Relaxed structures from a DFT study of interstitial B at the coincidence interface of Al-terminated θ-CuAl2(001) with TiN(001)

They can include metastable forms and reference structures, such as a clean host or a free molecule. Learned potentials proposed many of the starting structures, and made any amorphous part.

A slab (Al48BCu24N32Ti32), relaxed in r2SCAN with the first 28 atoms held:
137
Lattice="6.0007 6.0007 0 -6.0007 6.0007 0 0 0 34.26" pbc="T T F"
N 0.001 3.001 12.831
N -2.999 6.002 12.831
N 3.002 6.001 12.831
N 0.001 9.002 12.831
N 0.001 0.001 12.852
Ti 1.492 1.51 12.868
N -2.999 3.001 12.852
N 3.002 3.001 12.852
Ti -4.491 4.51 12.868
Ti -1.49 4.492 12.868
Ti 1.51 4.51 12.868
N 0.001 6.001 12.852
Ti -1.508 7.493 12.868
Ti 1.492 7.511 12.868
Ti 4.493 7.492 12.868
Ti -1.49 10.493 12.868
Cu 0.001 0.001 14.768
Cu -2.999 3.001 14.768
Cu 3.002 3.001 14.768
Cu 0.001 6.001 14.768
Al 0.996 2.006 15.966
Al -0.994 3.996 15.966
Al -3.994 5.006 15.966
Al 2.007 5.006 15.966
Al -2.004 6.997 15.966
Al 3.997 6.996 15.966
Al 0.996 8.007 15.966
Al -0.994 9.997 15.966
N -1.499 1.501 6.492
N 1.501 1.501 6.493
N -4.499 4.501 6.492
N -1.499 4.501 6.493
N 1.502 4.501 6.492
N 4.502 4.501 6.493
N -1.499 7.502 6.492
N 1.501 7.502 6.493
Ti 0.001 0.001 6.654
Ti -2.999 3.001 6.655
Ti 0.001 3.002 6.654
Ti 3.002 3.001 6.655
Ti -2.999 6.001 6.654
Ti 0.001 6.002 6.656
Ti 3.001 6.002 6.654
Ti 0.001 9.002 6.654
N 0.001 0.001 8.642
N -2.999 3.001 8.643
N 0.001 3.001 8.63
N 3.002 3.001 8.643
N -2.999 6.001 8.631
N 0.001 6.002 8.643
N 3.002 6.002 8.631
N 0.001 9.002 8.63
Ti -1.499 1.499 8.662
Ti 1.501 1.501 8.661
Ti -4.499 4.503 8.662
Ti -1.499 4.5 8.662
Ti 1.503 4.502 8.662
Ti 4.502 4.501 8.661
Ti -1.5 7.501 8.662
Ti 1.502 7.503 8.662
Ti 0.001 3.001 10.745
Ti -2.999 6.001 10.745
Ti 3.002 6.002 10.745
Ti 0.001 9.002 10.745
Ti 0.001 0.001 10.753
N 1.5 1.502 10.802
Ti -2.999 3.001 10.752
Ti 3.002 3.001 10.751
N -4.497 4.503 10.803
N -1.497 4.5 10.803
N 1.503 4.503 10.803
Ti 0.001 6.001 10.751
N -1.5 7.5 10.803
N 1.5 7.503 10.803
N 4.5 7.5 10.803
N -1.497 10.5 10.802
Cu -2.998 3.001 17.167
Cu -5.999 6.001 17.189
Cu 0.002 6.001 17.165
Cu -2.999 9.002 17.166
Al 0.957 3.953 18.348
Al -2.045 5.042 18.346
Al 2.05 6.96 18.345
Al -0.952 8.049 18.348
Al -0.954 2.047 18.361
Al 3.956 5.043 18.357
Al -3.951 6.959 18.357
Al 0.959 9.955 18.361
Cu -2.997 3 19.561
Cu -5.998 6.001 19.585
Cu 0.003 6.001 19.551
Cu -2.997 9.001 19.56
Al -0.965 3.958 20.728
Al 2.049 5.031 20.724
Al -2.042 6.971 20.725
Al 0.972 8.043 20.729
Al 0.969 2.046 20.763
Al -3.951 5.035 20.767
Al 3.958 6.966 20.767
Al -0.962 9.956 20.763
Cu 0.004 6.001 21.915
Cu -2.996 3 21.965
Cu -5.997 6.001 21.965
Cu -2.996 9.001 21.961
Al 0.973 3.935 23.131
Al -2.06 5.033 23.126
Al 2.068 6.968 23.126
Al -0.964 8.066 23.131
Al -0.957 2.042 23.174
Al 3.963 5.037 23.175
Al -3.955 6.965 23.174
Al 0.966 9.959 23.174
Cu 0.005 6.001 24.24
Cu -2.996 3 24.408
Cu -5.996 6.001 24.358
Cu -2.996 9.001 24.406
Al -0.933 3.916 25.497
Al 2.092 5.063 25.489
Al -2.082 6.938 25.489
Al 0.942 8.086 25.497
Al 1.002 2.012 25.564
Al -3.984 5.005 25.558
Al 3.994 6.996 25.558
Al -0.992 9.989 25.563
Cu 0.005 6 26.529
Cu -2.996 3 26.942
Cu -5.996 6.001 26.887
Cu -2.995 9.001 26.945
Al -0.742 2.192 27.739
Al 3.811 5.256 27.736
Al -3.8 6.744 27.735
Al 0.752 9.809 27.739
Al 1.018 4.19 28.04
Al 1.812 7.017 28.05
Al -1.008 7.81 28.04
Al -1.801 4.984 28.05
B 0.006 6 28.625

A slab (Al48BCu24N32Ti32), relaxed in r2SCAN with the first 28 atoms held:
137
Lattice="6.0007 6.0007 0 -6.0007 6.0007 0 0 0 34.26" pbc="T T F"
N 0.001 3.001 12.831
N -2.999 6.002 12.831
N 3.002 6.001 12.831
N 0.001 9.002 12.831
N 0.001 0.001 12.852
Ti 1.492 1.51 12.868
N -2.999 3.001 12.852
N 3.002 3.001 12.852
Ti -4.491 4.51 12.868
Ti -1.49 4.492 12.868
Ti 1.51 4.51 12.868
N 0.001 6.001 12.852
Ti -1.508 7.493 12.868
Ti 1.492 7.511 12.868
Ti 4.493 7.492 12.868
Ti -1.49 10.493 12.868
Cu 0.001 0.001 14.768
Cu -2.999 3.001 14.768
Cu 3.002 3.001 14.768
Cu 0.001 6.001 14.768
Al 0.996 2.006 15.966
Al -0.994 3.996 15.966
Al -3.994 5.006 15.966
Al 2.007 5.006 15.966
Al -2.004 6.997 15.966
Al 3.997 6.996 15.966
Al 0.996 8.007 15.966
Al -0.994 9.997 15.966
B -1.499 7.5 5.266
N -1.498 1.5 6.497
N 1.485 1.499 6.523
N -4.498 4.5 6.477
N -1.498 4.484 6.523
N 1.503 4.5 6.474
N 4.504 4.516 6.524
N 1.52 7.502 6.524
Ti 2.943 3.058 6.577
Ti -3.06 5.941 6.584
Ti 0.063 5.942 6.577
N -1.497 7.501 6.636
Ti 0.065 9.061 6.584
Ti -0.022 0.024 6.662
Ti -2.973 2.976 6.662
Ti -0.021 2.977 6.661
Ti 3.027 6.023 6.661
N 0.001 0.001 8.645
N -2.997 2.999 8.646
N 0.001 2.999 8.633
N 2.999 3.004 8.633
N -3.002 5.997 8.62
N 0.006 5.997 8.632
N 3.004 6.001 8.633
Ti -1.499 7.5 8.591
N 0.006 9.005 8.62
Ti -1.499 1.499 8.682
Ti -4.497 4.501 8.667
Ti -1.496 4.537 8.665
Ti 1.504 4.501 8.66
Ti -4.462 7.503 8.665
Ti 1.466 7.499 8.665
Ti -1.5 10.463 8.665
Ti -0.003 2.996 10.744
Ti 3.006 6.006 10.744
Ti -0.002 0.005 10.751
N -1.5 1.499 10.811
N 1.501 1.502 10.803
Ti -2.994 2.996 10.752
Ti 2.996 3.006 10.769
N -4.497 4.503 10.796
N -1.497 4.5 10.802
N 1.503 4.502 10.796
Ti -3.006 5.994 10.757
Ti 0.008 5.995 10.769
N -1.5 7.499 10.798
N 1.5 7.503 10.803
Ti 0.01 9.009 10.757
N -1.497 10.499 10.802
Cu 0.002 0.001 17.173
Cu -2.999 3.001 17.173
Cu 3.002 3.001 17.173
Cu 0.002 6.001 17.173
Al -0.952 2.045 18.354
Al 0.954 3.957 18.35
Al -2.044 5.045 18.351
Al 3.957 5.045 18.351
Al -3.954 6.958 18.351
Al 2.047 6.958 18.351
Al -0.951 8.047 18.352
Al 0.955 9.958 18.352
Cu 0.002 0.001 19.568
Cu -2.999 3.001 19.567
Cu 3.002 3.002 19.567
Cu 0.002 6.002 19.567
Al 0.963 2.04 20.739
Al -0.959 3.963 20.739
Al -3.958 5.041 20.735
Al 2.042 5.041 20.736
Al -2.037 6.965 20.737
Al 3.963 6.964 20.737
Al 0.963 8.04 20.739
Al -0.959 9.964 20.739
Cu -2.998 3.002 21.952
Cu 3.002 3.002 21.951
Cu -5.998 6.002 21.952
Cu 0.002 6.002 21.952
Al -0.959 2.041 23.143
Al 0.963 3.962 23.142
Al -2.037 5.041 23.143
Al 3.964 5.042 23.142
Al -3.959 6.963 23.142
Al 2.042 6.963 23.142
Al -0.959 8.042 23.142
Al 0.963 9.963 23.143
Cu 0.002 0.002 24.35
Cu -2.998 3.002 24.351
Cu 3.003 3.002 24.35
Cu 0.003 6.002 24.351
Al 0.95 2.053 25.51
Al -0.946 3.952 25.511
Al -3.945 5.054 25.509
Al 2.056 5.054 25.508
Al -2.051 6.951 25.508
Al 3.95 6.951 25.509
Al 0.95 8.053 25.51
Al -0.945 9.953 25.51
Cu 0.002 0.002 26.812
Cu -2.998 3.002 26.813
Cu 3.003 3.002 26.812
Cu 0.002 6.003 26.812
Al -0.916 2.083 27.746
Al 0.922 3.922 27.746
Al -2.079 5.083 27.748
Al 3.924 5.082 27.748
Al -3.919 6.923 27.748
Al 2.083 6.921 27.748
Al -0.916 8.084 27.745
Al 0.922 9.924 27.747
